Relaxed point defects in ZrGe2O6 (P42/mnm)

Each is one defect in a periodic cell, named by the atoms that it adds and removes. Nearby atoms may have rearranged, and its site needn't be the most stable one. Unless it was free, the lattice is the bulk crystal's, which may come from another functional.

O in place of one Ge atom (Ge19O61Zr10, charge -2), loosely relaxed in r2SCAN:
90
Lattice="4.5836 0 -8.9835 9.1671 4.5836 0 4.5836 -9.1671 0" pbc="T T T"
O 10.607 -7.645 -8.978
O 7.72 -6.076 -8.955
O 10.636 -3.106 -8.979
O 12.34 -1.49 -8.978
Zr 9.158 -0.042 -8.971
Zr 4.744 -0.069 -8.801
O 16.946 -3.798 -7.644
O 5.769 -1.134 -7.635
Ge 11.379 2.26 -7.576
Ge 11.508 -6.806 -7.483
Ge 6.981 -2.401 -7.515
Ge 11.472 -2.288 -7.474
Ge 15.885 -2.176 -7.486
O 14.635 -5.527 -7.417
O 10.136 -5.432 -7.386
O 12.783 -3.67 -7.355
O 10.184 -0.884 -7.364
O 14.636 -0.851 -7.394
O 8.32 0.961 -7.384
O 12.817 0.976 -7.361
O 8.253 -3.732 -7.349
O 3.801 0.072 -6.544
O 10.549 -7.738 -6.281
O 12.297 3.369 -6.258
O 7.81 -6.03 -6.128
O 5.975 -3.246 -6.08
O 10.519 -3.197 -6.08
O 15.023 -3.195 -6.102
O 7.92 -1.395 -6.123
O 12.419 -1.354 -6.082
O 10.58 1.427 -6.062
O 12.407 -5.951 -6.022
Ge 9.175 -4.613 -5.964
Ge 9.211 0.017 -5.99
Ge 13.763 0.027 -5.968
Ge 13.705 -4.608 -5.949
Zr 6.664 2.037 -4.583
Zr 6.91 -7.002 -4.479
O 9.982 -5.457 -4.487
O 5.417 -5.424 -4.493
O 8.331 -3.761 -4.497
O 12.915 -3.76 -4.457
Zr 11.477 -2.304 -4.482
Zr 6.832 -2.151 -4.536
O 10.064 -0.787 -4.502
O 8.331 0.795 -4.509
O 12.949 0.885 -4.504
Zr 11.548 2.421 -4.465
O 10.051 3.816 -4.463
O 5.553 -0.738 -4.282
O 8.247 -8.313 -4.164
O 12.378 -5.965 -2.971
Ge 4.64 -4.584 -3.017
Ge 9.135 -4.585 -3.01
Ge 9.211 -0.003 -3.018
O 10.559 1.402 -2.964
O 7.785 -5.935 -2.87
Ge 13.697 -4.603 -2.924
O 5.971 -3.212 -2.905
O 10.512 -3.211 -2.894
O 7.89 -1.388 -2.879
O 12.427 -1.389 -2.888
Ge 4.62 0 -2.929
O 5.873 -7.791 -2.832
O 3.264 -1.389 -2.812
O 5.922 1.412 -2.791
O 3.673 -3.713 -1.661
O 8.269 0.959 -1.667
O 5.536 -5.498 -1.596
O 10.108 -5.459 -1.584
O 8.213 -3.663 -1.615
O 10.137 -0.885 -1.611
Ge 6.864 -6.883 -1.495
O 12.785 -3.712 -1.525
Ge 2.316 -2.347 -1.5
Ge 6.899 -2.291 -1.52
Ge 11.481 -2.306 -1.495
O 5.587 -0.92 -1.544
O 3.614 0.917 -1.485
Ge 6.906 2.378 -1.546
O 10.105 3.619 -1.544
O 10.753 1.294 -0.056
O 6.068 1.431 -0.06
O 7.707 -6.011 -0.003
Zr 4.593 -4.584 -0.023
Zr 9.145 -4.53 -0.002
O 10.492 -2.984 -0.026
O 3.312 -1.653 -0.047
Zr 9.091 0.083 -0.044
O 7.745 3.083 -0.021

O in place of one Ge atom (Ge19O61Zr10, charge -4), loosely relaxed in r2SCAN:
90
Lattice="4.5836 0 -8.9835 9.1671 4.5836 0 4.5836 -9.1671 0" pbc="T T T"
O 10.644 -7.652 -8.966
Zr 13.842 -4.604 -8.958
O 10.609 -3.112 -8.981
O 12.3 -1.494 -8.982
Zr 9.112 -0.018 -8.939
Zr 4.578 0.038 -8.679
O 5.359 -1.622 -7.706
O 8.01 -8.062 -7.579
Ge 11.479 -6.754 -7.48
Ge 6.959 -2.452 -7.519
Ge 11.465 -2.316 -7.483
Ge 15.977 -2.218 -7.504
Ge 11.428 2.219 -7.492
O 10.094 -5.408 -7.416
O 8.293 -3.682 -7.353
O 12.8 -3.651 -7.39
O 10.127 -0.937 -7.377
O 12.822 0.853 -7.422
O 8.279 0.987 -7.358
O 14.609 -5.532 -7.343
O 14.658 -0.918 -7.347
O 5.599 -0.335 -6.961
O 10.566 -7.547 -6.162
O 7.842 -1.39 -6.182
O 12.302 3.152 -6.238
O 7.779 -5.896 -6.065
O 10.534 -3.22 -6.072
O 15.031 -3.201 -6.092
O 12.391 -1.369 -6.086
O 12.396 -5.872 -6.017
O 6.022 -3.323 -6.034
Ge 9.191 0.028 -5.985
Ge 13.762 0.007 -5.963
O 10.526 1.335 -6.031
Ge 9.163 -4.592 -5.949
Ge 13.722 -4.577 -5.929
Zr 11.649 2.507 -4.555
Zr 6.932 -7.003 -4.511
O 5.386 -5.468 -4.478
O 9.955 -5.407 -4.452
O 8.349 -3.685 -4.476
Zr 11.468 -2.285 -4.476
Zr 6.832 -2.12 -4.533
O 9.967 -0.846 -4.501
O 8.254 0.765 -4.498
O 12.94 0.858 -4.504
Zr 6.717 2.187 -4.503
O 12.919 -3.735 -4.42
O 10.039 3.818 -4.436
O 8.331 -8.266 -4.213
O 5.371 -0.945 -4.193
Ge 4.637 -4.571 -3.028
Ge 9.089 -4.547 -2.986
Ge 9.188 0.05 -3.017
O 10.523 1.394 -2.984
O 7.744 -5.901 -2.873
O 12.376 -5.936 -2.912
Ge 13.729 -4.596 -2.882
O 6.019 -3.27 -2.908
O 10.523 -3.224 -2.89
O 7.81 -1.339 -2.852
O 12.395 -1.348 -2.895
Ge 4.583 0.008 -2.903
O 5.917 -7.799 -2.831
O 3.167 -1.31 -2.783
O 5.975 1.346 -2.779
O 3.702 -3.622 -1.7
O 10.09 -0.921 -1.693
O 5.494 -5.513 -1.581
O 10.064 -5.498 -1.626
O 8.229 -3.645 -1.564
O 8.286 0.974 -1.562
Ge 6.849 -6.86 -1.485
O 12.801 -3.638 -1.514
Ge 2.21 -2.306 -1.533
Ge 6.873 -2.31 -1.512
Ge 11.474 -2.302 -1.513
O 5.513 -0.956 -1.495
O 3.651 0.973 -1.497
Ge 6.915 2.336 -1.491
O 10.034 3.63 -1.499
O 3.01 -5.916 -0.052
Zr 4.526 -4.547 -0.059
O 10.464 -2.956 -0.054
O 10.828 1.192 -0.095
O 7.704 -5.976 -0.001
O 3.124 -1.534 -0.011
Zr 9.199 -0.08 -0.039
O 6.035 1.436 0.001
O 7.591 3.19 -0.003

O in place of one Ge atom (Ge19O61Zr10, charge -6), loosely relaxed in r2SCAN:
90
Lattice="4.5836 0 -8.9835 9.1671 4.5836 0 4.5836 -9.1671 0" pbc="T T T"
O 12.272 -5.965 -8.959
Zr 13.946 -4.671 -8.958
O 10.592 -3.063 -8.977
Zr 13.817 0.188 -8.967
O 10.619 -7.7 -8.925
Zr 9.053 -0.032 -8.873
Zr 4.62 -0.211 -8.508
O 14.06 2.184 -8.515
Ge 6.569 -2.418 -7.662
O 8.104 -8.124 -7.512
Ge 11.383 -6.708 -7.493
O 10.002 -5.35 -7.452
Ge 11.509 -2.285 -7.514
Ge 16.04 -2.258 -7.505
Ge 11.396 2.182 -7.483
O 12.833 -3.658 -7.429
O 14.678 -0.924 -7.39
O 14.586 -5.552 -7.271
O 10.16 -0.89 -7.34
O 12.601 0.658 -7.314
O 8.328 1.033 -7.313
O 8.201 -3.498 -7.243
O 6.047 -0.771 -7.195
O 12.429 3.139 -6.361
O 10.56 -7.587 -6.17
O 7.766 -5.889 -6.066
O 5.871 -3.274 -6.104
O 10.547 -3.203 -6.076
O 15.056 -3.203 -6.096
O 12.331 -5.818 -6.02
Ge 9.128 -4.532 -5.971
O 12.443 -1.481 -6.041
Ge 13.71 -0.072 -5.968
O 10.555 1.434 -5.962
Ge 13.711 -4.567 -5.914
Ge 9.246 0.111 -5.894
O 8.047 -1.234 -5.782
Zr 6.781 -2.117 -4.606
Zr 11.826 2.581 -4.584
Zr 6.934 -7.008 -4.498
Zr 11.304 -6.953 -4.528
O 5.426 -5.456 -4.485
O 9.922 -5.385 -4.467
O 8.299 -3.681 -4.475
O 12.945 0.826 -4.497
O 12.932 -3.73 -4.401
Zr 11.415 -2.309 -4.44
O 10.129 -0.718 -4.411
O 8.367 0.94 -4.415
O 10.097 3.843 -4.441
O 8.381 -8.217 -4.201
O 5.138 -1.091 -4.217
Ge 4.718 -4.582 -3.008
Ge 9.024 -4.544 -2.988
Ge 9.216 0.067 -2.976
O 10.576 1.441 -2.974
O 7.672 -5.873 -2.86
O 12.344 -5.9 -2.913
Ge 13.731 -4.575 -2.852
O 6.117 -3.269 -2.903
O 10.509 -3.232 -2.862
O 12.42 -1.362 -2.878
O 7.786 -1.292 -2.902
Ge 4.587 0.013 -2.874
O 5.918 -7.766 -2.812
O 3.103 -1.197 -2.769
O 5.99 1.321 -2.819
O 3.815 -3.518 -1.828
O 9.984 -5.554 -1.7
Ge 2.226 -2.287 -1.576
O 10.073 -0.91 -1.616
O 8.26 1.005 -1.605
O 5.454 -5.456 -1.496
O 12.817 -3.666 -1.486
O 8.273 -3.63 -1.521
Ge 6.921 -2.269 -1.5
Ge 11.518 -2.308 -1.488
O 5.496 -0.931 -1.493
O 3.664 1.012 -1.466
Ge 6.884 2.346 -1.516
O 10.03 3.661 -1.492
Ge 6.783 -6.828 -1.43
O 2.099 -3.674 -0.191
O 3.101 -1.561 -0.071
O 3.123 -6.01 -0.022
Zr 4.284 -4.322 -0.028
O 10.548 -3.027 -0.031
O 7.755 -1.423 -0.013
O 6.036 1.408 -0.012
O 7.325 3.359 -0.02

O in place of one Ge atom (Ge19O61Zr10, charge -1, atomic moments summing to 0.9 μB), loosely relaxed in r2SCAN:
90
Lattice="4.5836 0 -8.9835 9.1671 4.5836 0 4.5836 -9.1671 0" pbc="T T T"
O 10.644 -3.118 -8.981
O 12.336 -1.491 -8.981
Zr 9.162 -0.033 -8.965
O 7.748 -6.108 -8.946
Zr 4.749 -0.066 -8.872
O 5.718 -1.123 -7.654
Ge 11.373 2.273 -7.584
Ge 11.515 -6.814 -7.478
O 17.081 -3.836 -7.482
Ge 6.964 -2.392 -7.52
Ge 11.471 -2.286 -7.479
Ge 15.901 -2.18 -7.488
O 14.657 -5.512 -7.414
O 10.143 -5.434 -7.367
O 8.252 -3.721 -7.371
O 12.796 -3.662 -7.36
O 10.169 -0.893 -7.367
O 14.64 -0.855 -7.401
O 8.319 0.962 -7.384
O 12.812 0.996 -7.37
O 10.566 -7.736 -6.264
O 3.829 0.038 -6.344
O 12.329 3.343 -6.196
O 7.806 -6.015 -6.124
O 5.96 -3.233 -6.088
O 10.522 -3.19 -6.08
O 15.045 -3.192 -6.11
O 7.885 -1.387 -6.131
O 12.415 -1.342 -6.093
O 10.574 1.422 -6.087
O 12.418 -5.945 -6.032
Ge 9.176 -4.585 -5.968
Ge 13.71 -4.607 -5.962
Ge 9.196 0.008 -5.992
Ge 13.749 0.038 -5.983
Zr 6.685 2.062 -4.58
Zr 6.853 -6.918 -4.491
O 5.403 -5.409 -4.498
O 9.978 -5.442 -4.495
O 8.32 -3.751 -4.501
O 12.933 -3.743 -4.471
Zr 11.484 -2.294 -4.484
Zr 6.818 -2.155 -4.538
O 10.052 -0.792 -4.503
O 8.336 0.797 -4.506
O 12.938 0.879 -4.504
O 10.049 3.809 -4.478
Zr 11.471 2.341 -4.437
O 5.522 -0.712 -4.306
O 8.225 -8.326 -4.184
O 12.377 -5.96 -2.976
Ge 4.621 -4.568 -3.011
Ge 9.149 -4.574 -3.019
Ge 13.699 -4.607 -2.955
Ge 9.193 -0.023 -3.008
O 5.902 -7.799 -2.856
O 7.802 -5.95 -2.888
O 5.957 -3.205 -2.91
O 10.521 -3.208 -2.897
O 7.866 -1.386 -2.884
O 12.421 -1.373 -2.883
Ge 4.623 -0.023 -2.913
O 10.548 1.366 -2.926
O 3.265 -1.404 -2.835
O 5.91 1.408 -2.806
O 8.254 0.955 -1.666
O 5.545 -5.501 -1.622
O 10.101 -5.46 -1.597
O 3.677 -3.707 -1.628
O 8.217 -3.663 -1.625
O 12.804 -3.702 -1.553
O 10.124 -0.914 -1.593
Ge 6.895 2.378 -1.554
O 10.112 3.616 -1.582
Ge 6.875 -6.883 -1.503
Ge 2.334 -2.348 -1.49
Ge 6.894 -2.299 -1.517
Ge 11.485 -2.308 -1.496
O 5.581 -0.93 -1.537
O 3.618 0.91 -1.521
O 10.737 1.313 -0.053
O 6.061 1.442 -0.067
O 6.028 -7.636 -0.002
O 7.714 -6.018 -0.007
Zr 4.634 -4.627 -0.015
Zr 9.142 -4.529 -0.011
O 10.56 -3.044 -0.003
O 3.273 -1.606 -0.04
Zr 9.091 0.085 -0.045
O 7.722 3.111 -0.025

O in place of one Ge atom (Ge19O61Zr10, charge -3, atomic moments summing to 0.9 μB), loosely relaxed in r2SCAN:
90
Lattice="4.5836 0 -8.9835 9.1671 4.5836 0 4.5836 -9.1671 0" pbc="T T T"
O 10.64 -7.687 -8.954
Zr 13.801 -4.573 -8.965
O 10.623 -3.122 -8.975
O 12.296 -1.489 -8.973
Zr 9.157 -0.052 -8.946
Zr 9.053 -9.036 -8.786
O 5.57 -1.325 -7.751
O 7.996 -8.019 -7.582
Ge 11.522 -6.792 -7.473
Ge 7.028 -2.486 -7.515
Ge 11.465 -2.316 -7.472
Ge 15.947 -2.179 -7.509
Ge 11.398 2.236 -7.487
O 10.108 -5.464 -7.373
O 14.61 -5.53 -7.372
O 8.329 -3.71 -7.377
O 12.791 -3.656 -7.378
O 10.123 -0.945 -7.355
O 14.645 -0.888 -7.365
O 12.827 0.895 -7.4
O 8.299 0.974 -7.381
O 5.232 -0.501 -6.715
O 10.632 -7.669 -6.185
O 7.8 -1.355 -6.184
O 12.297 3.162 -6.242
O 7.766 -5.888 -6.065
O 5.997 -3.256 -6.095
O 10.534 -3.232 -6.069
O 15.023 -3.193 -6.101
O 12.393 -1.363 -6.084
O 12.408 -5.893 -6.02
Ge 9.2 0.035 -5.978
Ge 13.762 0.014 -5.964
O 10.527 1.344 -6.03
Ge 9.164 -4.602 -5.945
Ge 13.727 -4.581 -5.938
Zr 6.928 -7.003 -4.516
O 5.396 -5.442 -4.483
O 9.961 -5.425 -4.458
O 8.344 -3.705 -4.48
Zr 11.472 -2.295 -4.48
Zr 6.839 -2.138 -4.514
O 9.973 -0.85 -4.502
O 8.271 0.773 -4.495
O 12.948 0.871 -4.503
Zr 6.723 2.171 -4.515
Zr 11.656 2.511 -4.544
O 10.042 3.807 -4.456
O 12.923 -3.745 -4.425
O 8.309 -8.296 -4.229
O 5.388 -0.951 -4.171
Ge 4.619 -4.565 -3.022
Ge 9.101 -4.562 -2.99
Ge 9.202 0.052 -3.021
O 10.54 1.393 -2.975
O 7.77 -5.927 -2.874
O 12.369 -5.934 -2.922
Ge 13.742 -4.618 -2.91
O 6.007 -3.272 -2.894
O 10.511 -3.214 -2.888
O 7.827 -1.349 -2.854
O 12.388 -1.346 -2.899
Ge 4.579 0.012 -2.907
O 5.918 -7.815 -2.837
O 3.184 -1.326 -2.774
O 5.959 1.359 -2.792
O 10.088 -0.89 -1.663
O 5.511 -5.548 -1.617
O 10.079 -5.492 -1.603
O 3.697 -3.653 -1.644
O 8.222 -3.652 -1.58
O 8.27 0.979 -1.599
Ge 6.872 -6.898 -1.495
O 12.781 -3.63 -1.531
Ge 2.231 -2.316 -1.522
Ge 6.877 -2.309 -1.511
Ge 11.435 -2.256 -1.515
O 5.539 -0.953 -1.508
O 3.656 0.954 -1.486
Ge 6.906 2.344 -1.5
O 10.037 3.637 -1.514
O 3.01 -5.898 -0.053
Zr 4.628 -4.639 -0.053
O 10.465 -2.957 -0.055
O 7.681 -5.984 -0.005
O 3.173 -1.563 -0.015
Zr 9.137 -0.015 -0.036
O 10.738 1.298 -0.045
O 6.057 1.432 -0.004
O 7.64 3.165 -0.002

O in place of one Ge atom (Ge19O61Zr10, charge -5, atomic moments summing to 0.9 μB), loosely relaxed in r2SCAN:
90
Lattice="4.5836 0 -8.9835 9.1671 4.5836 0 4.5836 -9.1671 0" pbc="T T T"
O 12.263 -5.967 -8.969
Zr 13.918 -4.659 -8.966
O 10.605 -3.066 -8.973
O 10.63 -7.719 -8.938
Zr 9.096 -0.024 -8.887
Zr 13.817 0.216 -8.946
Zr 4.579 -0.131 -8.631
O 14.165 2.34 -8.409
Ge 6.701 -2.426 -7.606
O 8.099 -8.119 -7.545
Ge 11.405 -6.724 -7.494
Ge 11.514 -2.283 -7.51
Ge 16.025 -2.254 -7.505
Ge 11.373 2.207 -7.467
O 10.012 -5.382 -7.449
O 12.834 -3.655 -7.424
O 14.673 -0.92 -7.396
O 14.571 -5.56 -7.288
O 8.249 -3.512 -7.262
O 10.152 -0.899 -7.335
O 12.643 0.71 -7.318
O 8.318 1.027 -7.336
O 5.896 -0.841 -7.054
O 12.381 3.152 -6.322
O 10.59 -7.66 -6.197
O 7.767 -5.886 -6.075
O 5.929 -3.3 -6.088
O 10.56 -3.214 -6.081
O 15.065 -3.211 -6.104
O 12.325 -5.834 -6.017
Ge 9.147 -4.547 -5.97
O 12.435 -1.454 -6.044
Ge 13.725 -0.07 -5.962
O 10.541 1.407 -5.964
Ge 13.706 -4.572 -5.923
O 7.947 -1.228 -5.903
Ge 9.22 0.094 -5.907
Zr 6.765 -2.123 -4.57
Zr 11.797 2.557 -4.564
Zr 6.941 -7.011 -4.504
O 5.424 -5.468 -4.482
O 9.92 -5.402 -4.471
O 8.33 -3.661 -4.482
O 12.96 0.831 -4.497
Zr 6.699 2.188 -4.537
O 10.083 3.834 -4.452
O 12.932 -3.723 -4.414
Zr 11.413 -2.309 -4.448
O 10.065 -0.762 -4.428
O 8.346 0.912 -4.419
O 8.413 -8.196 -4.206
O 5.142 -1.094 -4.2
Ge 4.712 -4.584 -3.011
Ge 9.03 -4.543 -2.993
Ge 9.214 0.065 -2.97
O 10.584 1.421 -2.968
O 7.675 -5.866 -2.868
O 12.33 -5.9 -2.933
Ge 13.728 -4.585 -2.889
O 6.121 -3.28 -2.895
O 10.52 -3.234 -2.859
O 12.403 -1.354 -2.877
O 7.779 -1.277 -2.889
Ge 4.581 0.018 -2.872
O 5.927 -7.779 -2.822
O 3.098 -1.197 -2.756
O 6.01 1.304 -2.805
O 3.819 -3.511 -1.811
O 9.984 -5.551 -1.697
Ge 2.224 -2.283 -1.56
O 10.06 -0.904 -1.599
O 8.3 1.05 -1.575
O 5.453 -5.475 -1.506
O 12.827 -3.668 -1.49
O 8.275 -3.62 -1.529
Ge 6.928 -2.267 -1.489
Ge 11.499 -2.3 -1.492
O 5.491 -0.947 -1.492
O 3.674 1.016 -1.469
Ge 6.88 2.361 -1.523
O 10.007 3.642 -1.53
Ge 6.798 -6.837 -1.446
O 2.087 -3.65 -0.173
O 3.111 -6.009 -0.027
Zr 4.317 -4.362 -0.042
O 10.549 -3.033 -0.033
O 3.046 -1.496 -0.013
O 7.761 -1.403 -0.005
O 6.05 1.418 -0.006
O 7.35 3.355 -0.026

Zr in place of one O atom (Ge20O59Zr11, charge +2), loosely relaxed in r2SCAN:
90
Lattice="4.5836 0 -8.9835 9.1671 4.5836 0 4.5836 -9.1671 0" pbc="T T T"
O 7.641 -5.889 -8.982
Zr 8.88 -3.886 -8.98
O 10.572 -2.845 -8.974
O 7.893 -1.786 -8.969
O 12.363 -1.449 -8.972
Zr 9.468 -0.357 -8.974
Zr 13.757 0.05 -8.974
O 14.904 1.86 -8.982
Zr 13.728 3.995 -8.974
O 8.505 -8.159 -7.61
O 9.85 -5.25 -7.611
Ge 11.658 -7.25 -7.457
Ge 15.949 -2.242 -7.491
Ge 11.346 2.188 -7.452
O 14.711 -5.525 -7.375
O 12.82 -3.677 -7.412
Ge 11.581 -2.3 -7.423
Ge 6.835 -2.206 -7.356
O 14.684 -0.845 -7.359
O 8.394 0.679 -7.418
O 12.734 0.879 -7.367
O 5.711 -0.746 -7.33
O 7.981 -3.656 -7.217
O 10.26 -0.951 -7.224
O 12.46 3.277 -6.254
O 7.83 -6.032 -6.155
O 12.427 -6.027 -6.249
O 10.48 -3.242 -6.119
O 15.124 -3.234 -6.131
O 5.79 -3.112 -6.077
Ge 9.12 -4.609 -6.009
Ge 13.768 -4.601 -6.02
O 7.863 -1.41 -5.988
O 12.491 -1.447 -6.002
Ge 4.664 0.131 -5.978
O 10.523 1.382 -6.014
Ge 9.224 -0.038 -5.909
Ge 13.7 0.02 -5.949
O 5.996 1.383 -5.835
Zr 11.603 2.485 -4.566
O 8.28 -8.392 -4.504
Zr 6.882 -6.808 -4.476
Zr 11.66 -6.664 -4.495
O 10.019 -5.389 -4.525
O 5.452 -5.301 -4.456
O 12.73 -3.974 -4.534
O 8.266 -3.866 -4.469
Zr 11.386 -2.377 -4.484
O 5.378 -0.883 -4.53
O 8.335 0.834 -4.499
O 12.84 0.818 -4.471
O 9.927 3.69 -4.534
Zr 6.82 -2.367 -4.44
O 10.05 -0.819 -4.433
O 5.802 -7.825 -3.213
Ge 4.69 0.006 -3.058
Ge 4.496 -4.586 -2.981
Ge 9.164 -4.638 -2.996
Ge 13.752 -4.547 -3.021
Ge 9.173 0.064 -3.014
O 5.969 1.398 -3.004
O 10.414 1.51 -2.982
O 12.416 -1.469 -2.896
O 3.287 -1.373 -2.879
O 7.907 -1.407 -2.939
O 7.848 -6.039 -2.837
O 10.546 -3.255 -2.812
O 5.897 -3.215 -2.821
O 12.447 -5.902 -2.72
O 3.366 -3.672 -1.741
O 5.689 -0.924 -1.735
O 10.257 3.828 -1.654
O 10.105 -5.549 -1.635
O 8.234 -3.691 -1.591
Ge 2.196 -2.243 -1.623
O 10.129 -0.827 -1.601
O 3.861 0.73 -1.56
O 8.18 0.902 -1.601
Ge 7.181 -7.155 -1.468
Ge 7.008 -2.29 -1.54
Ge 11.395 -2.228 -1.487
Ge 6.766 2.18 -1.542
O 5.253 -5.231 -1.396
O 13.043 -3.578 -1.35
Zr 5.039 -6.713 -0.032
O 7.876 -6.151 -0.007
Zr 9.185 -4.676 -0.009
O 10.633 -3.076 0.001
O 5.992 1.36 0
O 7.505 3.034 -0.004

Zr in place of one O atom (Ge20O59Zr11, charge +4), loosely relaxed in r2SCAN:
90
Lattice="4.5836 0 -8.9835 9.1671 4.5836 0 4.5836 -9.1671 0" pbc="T T T"
O 10.631 -3.177 -8.978
O 12.198 -1.39 -8.975
O 12.203 -6.008 -8.935
O 15.204 1.552 -8.942
O 12.257 3.122 -8.942
O 8.088 -7.989 -7.656
Ge 7.132 -2.403 -7.574
Ge 15.869 -2.185 -7.573
Ge 11.449 -2.316 -7.489
Ge 11.347 2.279 -7.505
Ge 11.652 -7.037 -7.442
O 14.664 -5.514 -7.397
O 8.294 -3.725 -7.386
O 12.873 -3.528 -7.394
O 10.072 -1.038 -7.357
O 8.449 0.922 -7.44
O 9.898 -5.683 -7.304
O 14.624 -0.821 -7.327
O 12.88 1.062 -7.327
O 5.381 -0.439 -7.11
Zr 9.312 -7.584 -6.159
O 12.432 -5.756 -6.176
O 7.779 -1.327 -6.203
O 7.788 -6.026 -6.073
O 10.597 -3.299 -6.084
O 15.114 -3.202 -6.108
O 5.923 -2.963 -6.129
O 12.274 -1.313 -6.065
O 10.57 1.275 -6.079
O 12.218 3.24 -6.072
Ge 9.241 -4.551 -5.998
Ge 13.769 -4.48 -6.012
Ge 13.587 -0.057 -5.978
Ge 9.212 -0.027 -6.031
Ge 4.773 -1.59 -5.903
O 9.988 -5.686 -4.644
O 12.998 1.055 -4.567
O 8.391 -8.2 -4.456
O 5.333 -5.344 -4.523
O 8.418 -3.848 -4.495
O 12.998 -3.636 -4.453
O 9.741 -1.017 -4.479
O 8.368 0.856 -4.537
O 9.749 3.649 -4.457
Zr 6.719 -6.84 -4.429
Zr 11.902 -6.571 -4.438
Zr 11.436 -2.292 -4.431
Zr 7.279 -2.169 -4.402
O 5.508 -0.889 -4.438
Zr 11.267 2.287 -4.406
Ge 9.174 -4.689 -2.961
Ge 4.604 -4.434 -3.012
O 6.051 -3.204 -2.988
O 3.182 -1.293 -2.959
Ge 9.16 0.02 -2.965
Ge 4.634 0.093 -3.027
O 6.067 1.397 -3.001
O 6.011 -7.87 -2.858
O 7.794 -5.954 -2.892
Ge 13.757 -4.468 -2.919
O 10.534 -3.318 -2.904
O 12.32 -1.23 -2.936
O 7.798 -1.276 -2.75
O 10.559 1.28 -2.848
O 12.351 -5.753 -2.728
O 5.51 -5.538 -1.718
O 5.506 -0.973 -1.704
O 10.047 -5.577 -1.561
O 8.232 -3.66 -1.632
O 3.729 -3.568 -1.574
O 10.038 -0.92 -1.599
O 3.759 0.955 -1.578
O 8.28 1.035 -1.627
O 10.074 3.627 -1.617
Ge 6.956 -6.935 -1.464
O 12.848 -3.517 -1.541
Ge 2.342 -2.25 -1.503
Ge 6.843 -2.345 -1.485
Ge 11.428 -2.229 -1.506
Ge 6.833 2.284 -1.497
O 6.085 -7.783 -0.061
Zr 4.701 -4.777 -0.062
O 10.503 -3.016 -0.06
Zr 4.738 -0.121 -0.06
O 2.956 -5.854 -0.04
Zr 9.118 -4.551 0
O 3.114 -1.396 -0.014
Zr 9.114 0.061 -0.027
O 6.108 1.39 -0.015
Zr 9.163 4.543 -0.007

Zr in place of one O atom (Ge20O59Zr11, charge +6), loosely relaxed in r2SCAN:
90
Lattice="4.5836 0 -8.9835 9.1671 4.5836 0 4.5836 -9.1671 0" pbc="T T T"
O 12.416 -6.109 -8.971
O 12.517 -1.739 -8.966
O 14.892 1.799 -8.963
O 7.853 -6.084 -8.942
O 15.273 -3.115 -8.92
O 12.168 3.025 -8.883
O 10.318 1.526 -8.848
O 10.114 -5.063 -7.465
Ge 16.056 -2.201 -7.501
O 8.19 0.577 -7.467
Ge 11.511 2.046 -7.479
Ge 8.659 2.295 -7.534
Zr 10.144 -6.977 -7.354
O 8.045 -3.661 -7.371
Ge 6.79 -2.279 -7.443
Ge 11.483 -2.258 -7.403
O 14.79 -0.838 -7.357
O 12.711 0.724 -7.388
O 8.436 -8.276 -7.334
O 14.387 -5.464 -7.314
O 10.246 -0.859 -7.263
O 12.687 -3.728 -7.227
O 5.596 -0.732 -7.221
O 11.912 -6.543 -6.302
O 8.144 -6.078 -6.256
O 10.193 1.51 -6.219
O 5.756 -3.124 -6.109
O 15.252 -3.126 -6.068
O 12.195 3.057 -6.086
Ge 9.141 -4.36 -5.993
O 10.416 -3.041 -5.991
O 7.832 -1.509 -6.018
O 12.514 -1.464 -6.045
Ge 13.733 -0.036 -5.969
Ge 13.892 -4.278 -5.892
Ge 4.312 -0.32 -5.903
Ge 9.075 -0.159 -5.941
O 8.343 -8.313 -4.573
O 10.051 -5.406 -4.565
Zr 7.115 -6.602 -4.479
O 5.513 -5.323 -4.492
O 8.166 -3.977 -4.467
O 12.859 -3.742 -4.457
Zr 6.741 -2.402 -4.458
O 5.378 -0.822 -4.496
O 12.814 0.722 -4.49
O 8.198 0.771 -4.496
O 9.838 3.711 -4.529
Zr 11.445 -2.173 -4.409
O 10.098 -0.6 -4.444
Zr 11.238 2.063 -4.419
Zr 11.678 -6.682 -4.254
O 6.009 -7.68 -2.999
Ge 4.604 -4.629 -2.979
Ge 9.253 -4.625 -2.985
Ge 13.841 -4.408 -2.99
O 3.17 -1.42 -3.034
O 7.865 -1.449 -2.96
Ge 4.517 0.051 -3.026
O 10.52 -3.212 -2.879
Ge 9.036 -0.01 -2.946
O 5.869 1.496 -2.926
O 7.936 -6.027 -2.769
O 5.827 -3.181 -2.828
O 12.494 -1.427 -2.825
O 10.277 1.437 -2.775
O 7.883 3.241 -2.651
O 5.638 -0.849 -1.778
O 3.453 -3.662 -1.706
O 8.122 -3.698 -1.721
O 10.244 3.807 -1.708
Ge 2.237 -2.23 -1.558
O 10.169 -0.925 -1.595
Ge 6.927 -6.956 -1.472
O 5.567 -5.419 -1.5
O 10.094 -5.401 -1.479
O 12.864 -3.704 -1.526
Ge 6.904 -2.259 -1.545
Ge 11.57 -2.347 -1.457
O 3.647 0.782 -1.534
O 8.022 0.82 -1.488
Ge 6.682 2.297 -1.421
O 5.909 -7.747 -0.113
Zr 4.454 -4.315 -0.112
Zr 4.749 -0.425 -0.052
Zr 9.211 4.221 -0.072
Zr 8.991 -4.24 -0.044
O 5.832 -2.739 0
O 3.125 -1.597 -0.007
Zr 9.239 -0.035 -0.05
